Relaxed structures from a DFT study of CCCCC adsorbed on Ni/Si-terminated NiSi(111)

They can include metastable forms and reference structures, such as a clean host or a free molecule. Learned potentials proposed many of the starting structures, and made any amorphous part.

A slab (C5Ni42Si48), relaxed in rev-vdW-DF2 with the first 51 atoms held:
95
Lattice="12.2077 0 0 -3.6401 9.4845 0 0 0 22.5" pbc="T T F"
Si 10.925 0.632 6
Si 5.643 3.794 6
Si 0.36 6.955 6
Ni 10.224 2.833 6.214
Ni 4.942 5.995 6.214
Ni -0.341 9.156 6.214
Si 5.426 0.475 6.349
Si 0.144 3.637 6.349
Si 7.069 6.798 6.349
Si 1.746 1.488 6.425
Si 8.671 4.65 6.425
Si 3.389 7.811 6.425
Ni 3.874 2.291 6.56
Ni -1.409 5.453 6.56
Ni 5.516 8.614 6.56
Si 8.455 1.331 6.774
Si 3.172 4.492 6.774
Si -2.11 7.654 6.774
Ni 6.365 2.25 7.511
Ni 1.083 5.412 7.511
Ni 8.008 8.573 7.511
Ni -0.119 1.743 7.78
Ni 6.806 4.905 7.78
Ni 1.523 8.066 7.78
Si 9.998 2.662 8.517
Si 4.716 5.824 8.517
Si -0.567 8.985 8.517
Ni 2.372 1.702 8.731
Ni 9.297 4.863 8.731
Ni 4.015 8.025 8.731
Si 6.102 0.357 8.942
Si 4.499 2.505 8.866
Si 0.82 3.518 8.942
Si -0.783 5.667 8.866
Si 7.745 6.68 8.942
Si 6.142 8.828 8.866
Ni 8.229 1.16 9.077
Ni 2.947 4.321 9.077
Ni -2.336 7.483 9.077
Si 0.603 0.2 9.291
Si 7.528 3.361 9.291
Si 2.246 6.522 9.291
Ni 10.721 1.119 10.028
Ni 5.438 4.28 10.028
Ni 0.156 7.441 10.028
Ni 4.236 0.612 10.297
Ni -1.046 3.773 10.297
Ni 5.879 6.934 10.297
Si 2.147 1.531 11.033
Si 9.072 4.692 11.033
Si 3.789 7.854 11.033
Ni 6.72 0.579 11.217
Ni 1.406 3.73 11.22
Ni 8.373 6.885 11.278
Si 8.867 1.354 11.413
Si 3.544 4.551 11.359
Si -1.689 7.684 11.416
Si 6.825 8.7 11.447
Si 5.135 2.397 11.46
Ni 7.307 3.136 11.548
Si -0.134 5.54 11.52
Ni 0.4 0.005 11.61
Ni 2.001 6.376 11.59
Si -0.354 2.224 11.812
Si 6.637 5.357 11.817
Si 1.331 8.583 11.79
Ni 4.567 6.268 12.424
Ni 2.828 0.004 12.609
Ni 9.67 3.105 12.708
Ni 4.927 8.876 12.74
Ni 3.217 2.729 12.777
Ni -1.988 5.818 12.926
Si 6.376 0.798 13.537
Si 1.184 3.392 13.621
Ni 5.664 2.879 13.665
Si 8.177 6.643 13.669
Ni 7.391 8.819 13.672
Ni 0.42 5.639 13.758
Si 2.621 6.152 13.798
Si 7.806 3.653 13.855
Si 0.922 0.13 13.989
Ni -0.566 1.882 14.024
Ni 1.127 8.703 13.995
Si 9.537 1.084 14.076
Si 4.199 4.516 14.112
Ni 6.327 5.282 14.066
Si -1.16 7.608 14.184
Si 4.01 1.316 14.321
Si -1.144 4.091 14.327
Si 5.715 7.397 14.38
C 7.88 0.282 14.521
C 4.125 8.391 14.846
C 2.801 7.718 14.861
C 0.364 7.217 15.202
C 1.585 7.61 15.564

A slab (C5Ni42Si48), relaxed in rev-vdW-DF2 with the first 51 atoms held:
95
Lattice="12.2077 0 0 -3.6401 9.4845 0 0 0 22.5" pbc="T T F"
Si 10.925 0.632 6
Si 5.643 3.794 6
Si 0.36 6.955 6
Ni 10.224 2.833 6.214
Ni 4.942 5.995 6.214
Ni -0.341 9.156 6.214
Si 5.426 0.475 6.349
Si 0.144 3.637 6.349
Si 7.069 6.798 6.349
Si 1.746 1.488 6.425
Si 8.671 4.65 6.425
Si 3.389 7.811 6.425
Ni 3.874 2.291 6.56
Ni -1.409 5.453 6.56
Ni 5.516 8.614 6.56
Si 8.455 1.331 6.774
Si 3.172 4.492 6.774
Si -2.11 7.654 6.774
Ni 6.365 2.25 7.511
Ni 1.083 5.412 7.511
Ni 8.008 8.573 7.511
Ni -0.119 1.743 7.78
Ni 6.806 4.905 7.78
Ni 1.523 8.066 7.78
Si 9.998 2.662 8.517
Si 4.716 5.824 8.517
Si -0.567 8.985 8.517
Ni 2.372 1.702 8.731
Ni 9.297 4.863 8.731
Ni 4.015 8.025 8.731
Si 6.102 0.357 8.942
Si 4.499 2.505 8.866
Si 0.82 3.518 8.942
Si -0.783 5.667 8.866
Si 7.745 6.68 8.942
Si 6.142 8.828 8.866
Ni 8.229 1.16 9.077
Ni 2.947 4.321 9.077
Ni -2.336 7.483 9.077
Si 0.603 0.2 9.291
Si 7.528 3.361 9.291
Si 2.246 6.522 9.291
Ni 10.721 1.119 10.028
Ni 5.438 4.28 10.028
Ni 0.156 7.441 10.028
Ni 4.236 0.612 10.297
Ni -1.046 3.773 10.297
Ni 5.879 6.934 10.297
Si 2.147 1.531 11.033
Si 9.072 4.692 11.033
Si 3.789 7.854 11.033
Ni 6.715 0.558 11.211
Ni 1.431 3.692 11.246
Ni 8.336 6.886 11.322
Si 8.856 1.323 11.395
Si 3.587 4.513 11.437
Si -0.072 5.531 11.443
Si -1.721 7.676 11.402
Si 5.145 2.357 11.52
Si 6.783 8.719 11.498
Ni 0.411 0.035 11.56
Ni 7.287 3.17 11.585
Ni 2.043 6.327 11.59
Si -0.366 2.22 11.835
Si 6.574 5.371 11.766
Si 1.35 8.541 11.776
Ni -0.735 9.48 12.512
Ni 9.72 3.112 12.562
Ni 4.478 6.327 12.599
Ni -1.954 5.716 12.74
Ni 3.225 2.627 12.883
Ni 4.872 9.015 12.898
Ni 7.913 8.444 13.442
Si 6.463 0.356 13.588
Si 1.207 3.491 13.625
Ni 0.41 5.702 13.717
Ni 5.61 2.578 13.758
Si 1.184 0.537 13.946
Si 7.719 3.362 13.946
Si 8.384 6.036 13.945
Si -1.04 7.536 13.916
Ni 6.299 5.089 13.984
Si 2.532 6.383 13.974
Ni 1.14 8.219 13.98
Si 9.069 1.431 14.098
Ni -0.611 1.939 14.084
Si 4.106 4.435 14.06
Si 5.931 7.374 14.158
Si -1.184 4.171 14.253
Si 4.12 0.915 14.367
C -2.504 8.33 14.817
C 8.553 7.556 15.123
C 7.253 8.154 15.377
C 10.249 1.183 15.488
C 10.692 0.003 15.649

A slab (C5Ni42Si48), relaxed in rev-vdW-DF2 with the first 51 atoms held:
95
Lattice="12.2077 0 0 -3.6401 9.4845 0 0 0 22.5" pbc="T T F"
Si 10.925 0.632 6
Si 5.643 3.794 6
Si 0.36 6.955 6
Ni 10.224 2.833 6.214
Ni 4.942 5.995 6.214
Ni -0.341 9.156 6.214
Si 5.426 0.475 6.349
Si 0.144 3.637 6.349
Si 7.069 6.798 6.349
Si 1.746 1.488 6.425
Si 8.671 4.65 6.425
Si 3.389 7.811 6.425
Ni 3.874 2.291 6.56
Ni -1.409 5.453 6.56
Ni 5.516 8.614 6.56
Si 8.455 1.331 6.774
Si 3.172 4.492 6.774
Si -2.11 7.654 6.774
Ni 6.365 2.25 7.511
Ni 1.083 5.412 7.511
Ni 8.008 8.573 7.511
Ni -0.119 1.743 7.78
Ni 6.806 4.905 7.78
Ni 1.523 8.066 7.78
Si 9.998 2.662 8.517
Si 4.716 5.824 8.517
Si -0.567 8.985 8.517
Ni 2.372 1.702 8.731
Ni 9.297 4.863 8.731
Ni 4.015 8.025 8.731
Si 6.102 0.357 8.942
Si 4.499 2.505 8.866
Si 0.82 3.518 8.942
Si -0.783 5.667 8.866
Si 7.745 6.68 8.942
Si 6.142 8.828 8.866
Ni 8.229 1.16 9.077
Ni 2.947 4.321 9.077
Ni -2.336 7.483 9.077
Si 0.603 0.2 9.291
Si 7.528 3.361 9.291
Si 2.246 6.522 9.291
Ni 10.721 1.119 10.028
Ni 5.438 4.28 10.028
Ni 0.156 7.441 10.028
Ni 4.236 0.612 10.297
Ni -1.046 3.773 10.297
Ni 5.879 6.934 10.297
Si 2.147 1.531 11.033
Si 9.072 4.692 11.033
Si 3.789 7.854 11.033
Ni 1.46 3.728 11.146
Ni 6.723 0.553 11.227
Ni 8.375 6.902 11.225
Si 8.859 1.351 11.412
Si 3.577 4.531 11.404
Si -1.7 7.685 11.409
Si 5.171 2.371 11.473
Si -0.103 5.531 11.479
Si 6.823 8.704 11.466
Ni 0.393 0.042 11.638
Ni 7.311 3.169 11.57
Ni 2.032 6.333 11.61
Si -0.319 2.238 11.811
Si 6.627 5.396 11.773
Si 1.304 8.559 11.796
Ni 9.778 3.143 12.556
Ni 4.481 6.311 12.553
Ni -0.822 9.464 12.572
Ni 3.283 2.655 12.814
Ni -2.005 5.786 12.817
Ni 4.924 8.95 12.845
Si 1.25 3.56 13.455
Si 6.533 0.302 13.632
Si 8.192 6.615 13.616
Ni 5.727 2.54 13.713
Ni 0.446 5.764 13.699
Ni 7.327 8.828 13.692
Si 9.473 1.245 14.024
Ni -0.545 1.916 14.035
Si 7.867 3.187 13.953
Si 4.318 4.394 14.011
Ni 6.486 5.027 13.959
Ni 1.1 8.266 13.996
Si 2.63 6.577 14.073
Si -1.071 7.537 14.055
Si -2.731 9.305 14.122
Si 4.153 0.986 14.203
Si -1.094 4.157 14.231
Si 5.814 7.218 14.229
C 0.893 1.209 15.294
C 3.208 5.258 15.286
C 1.371 2.189 15.971
C 2.52 4.376 16.015
C 1.951 3.296 16.382

A slab (C5Ni42Si48), relaxed in rev-vdW-DF2 with the first 51 atoms held:
95
Lattice="12.2077 0 0 -3.6401 9.4845 0 0 0 22.5" pbc="T T F"
Si 10.925 0.632 6
Si 5.643 3.794 6
Si 0.36 6.955 6
Ni 10.224 2.833 6.214
Ni 4.942 5.995 6.214
Ni -0.341 9.156 6.214
Si 5.426 0.475 6.349
Si 0.144 3.637 6.349
Si 7.069 6.798 6.349
Si 1.746 1.488 6.425
Si 8.671 4.65 6.425
Si 3.389 7.811 6.425
Ni 3.874 2.291 6.56
Ni -1.409 5.453 6.56
Ni 5.516 8.614 6.56
Si 8.455 1.331 6.774
Si 3.172 4.492 6.774
Si -2.11 7.654 6.774
Ni 6.365 2.25 7.511
Ni 1.083 5.412 7.511
Ni 8.008 8.573 7.511
Ni -0.119 1.743 7.78
Ni 6.806 4.905 7.78
Ni 1.523 8.066 7.78
Si 9.998 2.662 8.517
Si 4.716 5.824 8.517
Si -0.567 8.985 8.517
Ni 2.372 1.702 8.731
Ni 9.297 4.863 8.731
Ni 4.015 8.025 8.731
Si 6.102 0.357 8.942
Si 4.499 2.505 8.866
Si 0.82 3.518 8.942
Si -0.783 5.667 8.866
Si 7.745 6.68 8.942
Si 6.142 8.828 8.866
Ni 8.229 1.16 9.077
Ni 2.947 4.321 9.077
Ni -2.336 7.483 9.077
Si 0.603 0.2 9.291
Si 7.528 3.361 9.291
Si 2.246 6.522 9.291
Ni 10.721 1.119 10.028
Ni 5.438 4.28 10.028
Ni 0.156 7.441 10.028
Ni 4.236 0.612 10.297
Ni -1.046 3.773 10.297
Ni 5.879 6.934 10.297
Si 2.147 1.531 11.033
Si 9.072 4.692 11.033
Si 3.789 7.854 11.033
Ni 6.743 0.559 11.097
Ni 8.366 6.869 11.279
Si 8.843 1.387 11.427
Si 5.235 2.398 11.394
Ni 1.421 3.718 11.411
Si -0.068 5.546 11.415
Si -1.69 7.664 11.407
Si 6.786 8.704 11.45
Si 3.609 4.493 11.48
Ni 7.334 3.189 11.555
Ni 2.048 6.343 11.587
Ni -3.291 9.452 11.592
Si -0.359 2.206 11.833
Si 6.58 5.391 11.875
Si 1.386 8.605 11.897
Ni 4.514 6.329 12.491
Ni -0.794 9.407 12.604
Ni 3.428 2.523 12.735
Ni 9.616 3.158 12.745
Ni 4.885 8.934 12.672
Ni -1.907 5.68 12.759
Ni 5.805 1.091 13.231
Ni 0.503 5.52 13.662
Si 8.622 6.936 13.705
Si 7.554 3.888 13.822
Ni 7.205 8.76 13.78
Si 0.833 0.073 13.9
Si 1.29 3.219 13.889
Si 2.531 6.383 13.935
Si 9.312 1.178 14.028
Ni -0.646 1.815 14.025
Si -1.033 7.461 13.961
Ni 6.606 5.984 14.108
Ni 1.103 8.267 14.171
Si -1.099 4.039 14.271
Si 4.51 5.164 14.468
C 4.182 3.302 14.588
Si 5.279 7.721 14.584
C 7.498 1.193 14.714
C 6.67 2.368 14.661
C 2.897 2.623 14.691
Si 3.249 8.888 14.709
Si 3.891 0.899 14.785
C 5.246 2.293 14.796

A slab (C5Ni42Si48), relaxed in rev-vdW-DF2 with the first 51 atoms held:
95
Lattice="12.2077 0 0 -3.6401 9.4845 0 0 0 22.5" pbc="T T F"
Si 10.925 0.632 6
Si 5.643 3.794 6
Si 0.36 6.955 6
Ni 10.224 2.833 6.214
Ni 4.942 5.995 6.214
Ni -0.341 9.156 6.214
Si 5.426 0.475 6.349
Si 0.144 3.637 6.349
Si 7.069 6.798 6.349
Si 1.746 1.488 6.425
Si 8.671 4.65 6.425
Si 3.389 7.811 6.425
Ni 3.874 2.291 6.56
Ni -1.409 5.453 6.56
Ni 5.516 8.614 6.56
Si 8.455 1.331 6.774
Si 3.172 4.492 6.774
Si -2.11 7.654 6.774
Ni 6.365 2.25 7.511
Ni 1.083 5.412 7.511
Ni 8.008 8.573 7.511
Ni -0.119 1.743 7.78
Ni 6.806 4.905 7.78
Ni 1.523 8.066 7.78
Si 9.998 2.662 8.517
Si 4.716 5.824 8.517
Si -0.567 8.985 8.517
Ni 2.372 1.702 8.731
Ni 9.297 4.863 8.731
Ni 4.015 8.025 8.731
Si 6.102 0.357 8.942
Si 4.499 2.505 8.866
Si 0.82 3.518 8.942
Si -0.783 5.667 8.866
Si 7.745 6.68 8.942
Si 6.142 8.828 8.866
Ni 8.229 1.16 9.077
Ni 2.947 4.321 9.077
Ni -2.336 7.483 9.077
Si 0.603 0.2 9.291
Si 7.528 3.361 9.291
Si 2.246 6.522 9.291
Ni 10.721 1.119 10.028
Ni 5.438 4.28 10.028
Ni 0.156 7.441 10.028
Ni 4.236 0.612 10.297
Ni -1.046 3.773 10.297
Ni 5.879 6.934 10.297
Si 2.147 1.531 11.033
Si 9.072 4.692 11.033
Si 3.789 7.854 11.033
Ni 6.7 0.563 11.275
Ni 1.44 3.718 11.257
Ni 8.339 6.895 11.273
Si 8.834 1.307 11.404
Si 5.179 2.397 11.444
Si 3.594 4.495 11.413
Si -1.706 7.672 11.415
Si 6.834 8.711 11.437
Si -0.106 5.531 11.467
Ni -3.23 9.472 11.539
Ni 7.331 3.212 11.637
Ni 2.03 6.304 11.582
Si -0.286 2.201 11.788
Si 6.613 5.399 11.759
Si 1.323 8.533 11.793
Ni 9.842 3.07 12.411
Ni -0.805 9.452 12.613
Ni -2.032 5.733 12.741
Ni 4.433 6.274 12.674
Ni 3.325 2.56 12.857
Ni 4.997 8.889 12.866
Ni 5.916 2.253 13.576
Si 1.268 3.47 13.628
Si 6.594 0.055 13.657
Ni 0.378 5.621 13.723
Ni 7.455 8.959 13.675
Si 0.964 0.469 13.828
Ni 6.103 4.657 13.758
Si 2.504 6.439 13.931
Si 9.513 1.244 14.001
Ni -0.569 2.07 14.031
Si 8.048 3.117 14.017
Si 6.126 7.167 14.03
Si -0.998 7.467 13.977
Ni 1.101 8.172 14.01
Si 4.276 0.908 14.227
Si 3.769 4.327 14.174
Si 8.912 7.353 14.191
Si -1.374 4.186 14.356
C 9.037 4.613 14.759
C 8.323 5.81 15.052
C 6.894 5.909 15.282
C 4.89 4.33 15.636
C 5.965 4.997 15.769
